Relaxed structures from a DFT study of the reaction NH2* → NH* + H* (decomposition of an adsorbed fragment; the group's H moves to a surface N atom that is three or more bonds from its site, and its N atom bonds to a surface Ga atom that is two bonds from its site) at two bonded surface atoms (Ga-NH2 and N-H) on otherwise clean GaN(11-20)

They can include metastable forms and reference structures, such as a clean host or a free molecule. Learned potentials proposed many of the starting structures, and made any amorphous part.

A slab (Ga40H19N41), relaxed in r2SCAN+rVV10 with the first 32 atoms held:
100
Lattice="11.0051 0 0 0 10.3482 0 0 0 22.5" pbc="T T F"
H 3.844 2.071 6
H 9.347 2.071 6
H 1.658 4.658 6
H 7.161 4.658 6
H 3.844 7.245 6
H 9.347 7.245 6
H 1.658 9.832 6
H 7.161 9.832 6
H 1.394 2.281 6.458
H 6.897 2.281 6.458
H 4.109 4.868 6.458
H 9.611 4.868 6.458
H 1.394 7.455 6.458
H 6.897 7.455 6.458
H 4.109 10.042 6.458
H 9.611 10.042 6.458
Ga 0.917 0 7.284
Ga 6.42 0 7.284
N 0.917 1.949 7.284
N 6.42 1.949 7.284
Ga 4.585 2.587 7.284
Ga 10.088 2.587 7.284
N 4.585 4.536 7.284
N 10.088 4.536 7.284
Ga 0.917 5.174 7.284
Ga 6.42 5.174 7.284
N 0.917 7.123 7.284
N 6.42 7.123 7.284
Ga 4.585 7.761 7.284
Ga 10.088 7.761 7.284
N 4.585 9.71 7.284
N 10.088 9.71 7.284
Ga 3.646 0.026 8.867
Ga 9.148 0.026 8.869
N 3.686 1.973 8.89
N 9.189 1.972 8.891
Ga 1.855 2.616 8.869
Ga 7.359 2.621 8.871
N 1.818 4.561 8.892
N 7.308 4.564 8.901
Ga 3.651 5.201 8.871
Ga 9.14 5.199 8.87
N 3.686 7.146 8.891
N 9.189 7.145 8.889
Ga 1.854 7.788 8.87
Ga 7.358 7.784 8.87
N 1.816 9.734 8.89
N 7.319 9.732 8.887
Ga 4.609 2.611 10.448
Ga 0.901 0.029 10.455
Ga 6.414 0.026 10.457
N 0.935 1.981 10.456
N 6.442 1.978 10.459
Ga 10.099 2.616 10.459
N 4.574 4.561 10.468
N 10.065 4.565 10.457
Ga 0.894 5.205 10.454
Ga 6.418 5.206 10.507
N 0.931 7.155 10.456
N 6.435 7.154 10.45
Ga 4.605 7.793 10.453
Ga 10.094 7.787 10.461
N 4.57 9.744 10.451
N 10.071 9.739 10.455
Ga 3.653 5.223 12.047
Ga 3.652 0.015 12.091
Ga 9.154 0.016 12.098
N 3.671 1.972 12.062
N 9.177 1.962 12.072
Ga 1.849 2.614 12.093
Ga 7.365 2.627 12.099
N 1.841 4.561 12.063
N 7.304 4.559 12.101
Ga 9.128 5.183 12.102
N 3.664 7.149 12.063
N 9.17 7.134 12.069
Ga 1.847 7.79 12.096
Ga 7.339 7.758 12.109
N 1.832 9.734 12.064
N 7.343 9.715 12.058
Ga 0.739 0.149 13.443
Ga 6.248 0.112 13.43
Ga 4.779 2.666 13.433
Ga 10.273 2.733 13.444
Ga 0.724 5.33 13.419
Ga 4.793 7.902 13.425
Ga 10.261 7.906 13.442
N 6.441 1.928 13.639
N 0.942 1.961 13.65
N 4.591 4.536 13.605
N 10.08 4.541 13.638
N 0.932 7.135 13.647
N 6.43 7.13 13.644
N 4.566 9.715 13.637
N 10.078 9.718 13.646
Ga 6.497 5.259 13.799
H 4.146 4.795 14.485
H 7.216 3.558 15.372
N 6.979 4.542 15.434
H 7.757 5.018 15.875

A slab (Ga40H19N41), relaxed in r2SCAN+rVV10 with the first 32 atoms held:
100
Lattice="11.0051 0 0 0 10.3482 0 0 0 22.5" pbc="T T F"
H 3.844 2.071 6
H 9.347 2.071 6
H 1.658 4.658 6
H 7.161 4.658 6
H 3.844 7.245 6
H 9.347 7.245 6
H 1.658 9.832 6
H 7.161 9.832 6
H 1.394 2.281 6.458
H 6.897 2.281 6.458
H 4.109 4.868 6.458
H 9.611 4.868 6.458
H 1.394 7.455 6.458
H 6.897 7.455 6.458
H 4.109 10.042 6.458
H 9.611 10.042 6.458
Ga 0.917 0 7.284
Ga 6.42 0 7.284
N 0.917 1.949 7.284
N 6.42 1.949 7.284
Ga 4.585 2.587 7.284
Ga 10.088 2.587 7.284
N 4.585 4.536 7.284
N 10.088 4.536 7.284
Ga 0.917 5.174 7.284
Ga 6.42 5.174 7.284
N 0.917 7.123 7.284
N 6.42 7.123 7.284
Ga 4.585 7.761 7.284
Ga 10.088 7.761 7.284
N 4.585 9.71 7.284
N 10.088 9.71 7.284
Ga 3.646 0.04 8.873
Ga 9.148 0.033 8.869
N 3.699 1.977 8.879
N 9.179 1.976 8.883
Ga 1.865 2.601 8.88
Ga 7.35 2.622 8.871
N 1.817 4.554 8.891
N 7.312 4.571 8.905
Ga 3.649 5.186 8.873
Ga 9.145 5.2 8.866
N 3.686 7.136 8.887
N 9.188 7.148 8.894
Ga 1.858 7.789 8.866
Ga 7.359 7.79 8.861
N 1.814 9.732 8.894
N 7.317 9.732 8.89
Ga 6.39 0.05 10.439
Ga 10.105 2.614 10.444
Ga 4.592 7.796 10.437
Ga 10.117 7.797 10.448
Ga 0.903 0.039 10.464
N 0.92 1.982 10.456
N 6.44 1.993 10.465
Ga 4.575 2.588 10.519
N 4.58 4.555 10.459
N 10.067 4.57 10.452
Ga 0.909 5.188 10.458
Ga 6.402 5.196 10.494
N 0.941 7.144 10.455
N 6.431 7.154 10.466
N 4.564 9.731 10.462
N 10.062 9.744 10.462
N 3.665 1.973 12.031
N 9.163 1.989 12.045
Ga 7.396 7.84 11.992
Ga 3.618 0.109 12.092
Ga 9.141 0.05 12.1
Ga 1.906 2.585 12.123
Ga 7.337 2.635 12.088
N 1.833 4.547 12.075
N 7.302 4.602 12.118
Ga 3.672 5.106 12.068
Ga 9.148 5.187 12.08
N 3.683 7.086 12.057
N 9.175 7.145 12.068
Ga 1.859 7.772 12.088
N 1.822 9.709 12.076
N 7.316 9.755 12.055
Ga 0.728 0.152 13.44
Ga 6.167 0.172 13.398
Ga 10.256 2.737 13.426
Ga 0.721 5.311 13.423
Ga 10.297 7.918 13.424
Ga 4.687 7.953 13.365
N 10.054 4.553 13.647
N 0.946 7.12 13.647
N 6.446 7.245 13.635
N 10.058 9.717 13.645
N 6.62 1.881 13.699
N 0.909 1.958 13.651
N 4.625 4.642 13.665
N 4.53 9.728 13.662
Ga 6.532 5.346 13.758
Ga 5.613 3.156 14.495
H 4.17 5.099 14.458
H 6.877 7.678 14.451
N 6.603 4.458 15.416
H 7.495 4.131 15.774

A slab (Ga40H19N41), relaxed in r2SCAN+rVV10 with the first 32 atoms held:
100
Lattice="11.0051 0 0 0 10.3482 0 0 0 22.5" pbc="T T F"
H 3.844 2.071 6
H 9.347 2.071 6
H 1.658 4.658 6
H 7.161 4.658 6
H 3.844 7.245 6
H 9.347 7.245 6
H 1.658 9.832 6
H 7.161 9.832 6
H 1.394 2.281 6.458
H 6.897 2.281 6.458
H 4.109 4.868 6.458
H 9.611 4.868 6.458
H 1.394 7.455 6.458
H 6.897 7.455 6.458
H 4.109 10.042 6.458
H 9.611 10.042 6.458
Ga 0.917 0 7.284
Ga 6.42 0 7.284
N 0.917 1.949 7.284
N 6.42 1.949 7.284
Ga 4.585 2.587 7.284
Ga 10.088 2.587 7.284
N 4.585 4.536 7.284
N 10.088 4.536 7.284
Ga 0.917 5.174 7.284
Ga 6.42 5.174 7.284
N 0.917 7.123 7.284
N 6.42 7.123 7.284
Ga 4.585 7.761 7.284
Ga 10.088 7.761 7.284
N 4.585 9.71 7.284
N 10.088 9.71 7.284
Ga 3.643 5.201 8.847
Ga 3.65 0.041 8.875
Ga 9.154 0.024 8.869
N 3.705 1.983 8.922
N 9.198 1.97 8.896
Ga 1.871 2.615 8.877
Ga 7.361 2.618 8.865
N 1.809 4.563 8.886
N 7.299 4.56 8.905
Ga 9.129 5.194 8.866
N 3.682 7.15 8.882
N 9.184 7.141 8.887
Ga 1.853 7.793 8.867
Ga 7.355 7.777 8.872
N 1.822 9.739 8.891
N 7.324 9.726 8.881
Ga 6.413 0.013 10.441
N 4.56 4.554 10.421
Ga 0.858 5.204 10.434
N 0.923 7.159 10.449
Ga 4.596 7.823 10.436
Ga 0.921 0.041 10.462
N 0.983 1.987 10.485
N 6.447 1.963 10.454
Ga 4.603 2.607 10.54
Ga 10.141 2.611 10.453
N 10.037 4.558 10.454
Ga 6.391 5.194 10.51
N 6.42 7.142 10.45
Ga 10.091 7.784 10.456
N 10.087 9.738 10.45
N 4.567 9.771 10.472
Ga 3.562 5.257 11.912
Ga 7.404 2.62 12.005
N 1.777 4.557 12.025
N 3.634 7.18 12.004
N 7.366 9.654 12.016
Ga 9.164 0.005 12.081
N 9.207 1.954 12.056
N 7.271 4.54 12.13
Ga 9.104 5.168 12.109
N 9.174 7.116 12.068
Ga 7.34 7.696 12.105
Ga 1.834 7.82 12.085
N 1.848 9.763 12.081
Ga 3.673 0.072 12.153
Ga 1.941 2.616 12.153
N 3.801 2.025 12.252
Ga 10.306 2.738 13.423
Ga 0.705 5.337 13.403
Ga 4.769 7.815 13.4
Ga 10.256 7.906 13.441
Ga 6.262 10.283 13.399
Ga 0.736 0.158 13.451
N 6.538 1.776 13.543
N 4.413 4.707 13.451
N 10.059 4.537 13.648
N 0.929 7.14 13.637
N 10.071 9.721 13.645
N 0.958 1.964 13.671
N 6.443 7.097 13.683
N 4.575 9.636 13.656
Ga 4.96 2.907 13.842
Ga 6.336 5.219 13.841
H 3.963 5.011 14.314
H 7.073 2.065 14.36
N 6.01 3.925 15.183
H 6.711 3.54 15.81

A slab (Ga40H19N41), relaxed in r2SCAN+rVV10 with the first 32 atoms held:
100
Lattice="11.0051 0 0 0 10.3482 0 0 0 22.5" pbc="T T F"
H 3.844 2.071 6
H 9.347 2.071 6
H 1.658 4.658 6
H 7.161 4.658 6
H 3.844 7.245 6
H 9.347 7.245 6
H 1.658 9.832 6
H 7.161 9.832 6
H 1.394 2.281 6.458
H 6.897 2.281 6.458
H 4.109 4.868 6.458
H 9.611 4.868 6.458
H 1.394 7.455 6.458
H 6.897 7.455 6.458
H 4.109 10.042 6.458
H 9.611 10.042 6.458
Ga 0.917 0 7.284
Ga 6.42 0 7.284
N 0.917 1.949 7.284
N 6.42 1.949 7.284
Ga 4.585 2.587 7.284
Ga 10.088 2.587 7.284
N 4.585 4.536 7.284
N 10.088 4.536 7.284
Ga 0.917 5.174 7.284
Ga 6.42 5.174 7.284
N 0.917 7.123 7.284
N 6.42 7.123 7.284
Ga 4.585 7.761 7.284
Ga 10.088 7.761 7.284
N 4.585 9.71 7.284
N 10.088 9.71 7.284
Ga 3.635 0.03 8.865
Ga 9.155 0.03 8.87
N 3.68 1.973 8.89
N 9.191 1.975 8.892
Ga 1.847 2.627 8.877
Ga 7.362 2.62 8.861
N 1.806 4.568 8.896
N 7.325 4.565 8.882
Ga 3.63 5.195 8.868
Ga 9.165 5.194 8.879
N 3.686 7.144 8.889
N 9.193 7.141 8.895
Ga 1.85 7.784 8.873
Ga 7.365 7.785 8.86
N 1.814 9.731 8.891
N 7.32 9.729 8.888
Ga 6.393 0.03 10.438
N 6.418 1.973 10.438
Ga 6.393 5.204 10.445
Ga 4.58 7.804 10.446
N 10.079 9.736 10.449
Ga 0.917 0.031 10.469
N 0.952 1.977 10.466
Ga 4.582 2.614 10.454
Ga 10.125 2.597 10.464
N 4.57 4.561 10.461
N 10.114 4.551 10.468
Ga 0.953 5.203 10.542
N 0.949 7.157 10.462
N 6.414 7.159 10.451
Ga 10.124 7.788 10.456
N 4.552 9.752 10.468
N 9.169 1.959 12.043
Ga 7.378 2.628 12.029
N 7.328 4.563 11.97
Ga 9.182 5.188 12.032
N 9.169 7.127 12.047
Ga 7.38 7.78 12.009
N 7.333 9.713 12.043
Ga 3.627 0.034 12.114
Ga 9.159 0.016 12.083
N 3.656 1.987 12.103
Ga 1.809 2.673 12.141
N 1.858 4.58 12.115
Ga 3.657 5.192 12.072
N 3.682 7.133 12.075
Ga 1.809 7.752 12.142
N 1.827 9.729 12.09
Ga 0.671 0.138 13.434
Ga 6.27 0.163 13.402
Ga 4.799 2.685 13.427
Ga 4.721 7.928 13.411
Ga 10.276 7.856 13.455
N 0.815 1.963 13.616
N 6.479 1.972 13.622
Ga 10.138 2.737 13.551
N 4.792 4.572 13.648
N 6.42 7.111 13.638
N 10.014 9.684 13.647
Ga 6.736 5.154 13.691
N 0.925 7.139 13.677
N 4.607 9.731 13.657
N 9.61 4.539 13.811
Ga 1.246 5.314 14.232
H 6.933 7.514 14.423
H 4.252 4.836 14.477
N 8.489 5.1 14.558
H 8.588 4.844 15.533
